Relaxed structures: P212121 BaGeO3(001) on I41/amd TiO2(101)

3 cells of BaGeO3(001) on 4 of TiO2(101), with [010] along [1-1-1]; the film is strained by +3.1% and −4.3% in the plane and +0.8% along its normal. The learned potential PET-MAD placed the film on the substrate, for up to three pairs of terminations. DFT then relaxed up to 6 Å on each side of the interface, with the rest of the substrate held and the rest of the film rigid, and the same atoms of each slab alone.

The strained slab of P212121 BaGeO3(001) alone (18 Ba, 18 Ge and 54 O atoms), relaxed in r2SCAN+rVV10:
90
Lattice="1.8927 5.1208 0 -13.2486 5.1208 0 0 0 30.72" pbc="T T F"
O -1.298 5.661 6.711
O -5.714 7.368 6.711
O -10.129 9.073 6.71
Ba -0.561 1.139 7.183
Ba -4.977 2.846 7.183
Ba -9.393 4.553 7.183
O -2.298 3.006 7.811
O -6.715 4.713 7.812
O -11.132 6.42 7.813
Ge -1.994 4.695 7.921
Ge -6.41 6.402 7.921
Ge -10.826 8.108 7.921
O 0.743 3.649 8.252
O -3.675 5.355 8.252
O -8.09 7.061 8.252
O -1.299 4.952 9.588
O -5.715 6.659 9.589
O -10.132 8.367 9.588
O -0.607 0.744 9.907
O -5.023 2.451 9.907
O -9.439 4.157 9.907
Ge 0.399 4.385 9.861
Ge -4.017 6.092 9.861
Ge -8.434 7.799 9.861
Ba -2.519 2.626 10.68
Ba -6.935 4.333 10.68
Ba -11.351 6.04 10.68
O 0.361 3.298 11.186
O -4.055 5.005 11.186
O -8.472 6.712 11.186
O -2.754 1.536 13.074
O -7.17 3.243 13.074
O -11.586 4.95 13.074
Ba 0.847 4.253 13.573
Ba -3.569 5.96 13.573
Ba -7.985 7.667 13.573
O -1.806 4.118 14.25
O -6.223 5.825 14.25
O -10.639 7.532 14.25
Ge -2.097 2.428 14.386
Ge -6.513 4.135 14.386
Ge -10.929 5.842 14.386
O -0.459 1.717 14.718
O -4.875 3.424 14.718
O -9.291 5.13 14.718
O -2.834 2.123 16.009
O -7.251 3.83 16.009
O -11.667 5.537 16.009
Ge -0.109 0.992 16.339
Ge -4.526 2.699 16.339
Ge -8.942 4.406 16.339
O 0.915 4.634 16.473
O -3.501 6.341 16.473
O -7.917 8.048 16.473
Ba -1.614 4.464 17.153
Ba -6.03 6.171 17.153
Ba -10.447 7.878 17.153
O -0.039 2.107 17.644
O -4.455 3.814 17.644
O -8.872 5.521 17.644
O -1.32 5.512 19.532
O -5.736 7.219 19.532
O -10.152 8.926 19.532
Ba -0.559 1.154 20.045
Ba -4.976 2.861 20.045
Ba -9.392 4.568 20.045
O -2.321 2.985 20.808
O -6.737 4.692 20.808
O -11.153 6.399 20.808
Ge -2.014 4.684 20.864
Ge -6.43 6.391 20.864
Ge -10.847 8.098 20.864
O 0.767 3.703 21.132
O -3.649 5.41 21.132
O -8.065 7.116 21.132
O -1.269 4.994 22.475
O -5.685 6.7 22.475
O -10.101 8.407 22.475
Ge 0.418 4.349 22.807
Ge -3.998 6.056 22.807
Ge -8.414 7.763 22.807
O -0.6 0.7 22.934
O -5.016 2.407 22.934
O -9.432 4.114 22.934
Ba -2.504 2.645 23.551
Ba -6.92 4.352 23.551
Ba -11.336 6.059 23.551
O 0.293 3.143 23.995
O -4.123 4.85 23.995
O -8.539 6.557 23.995
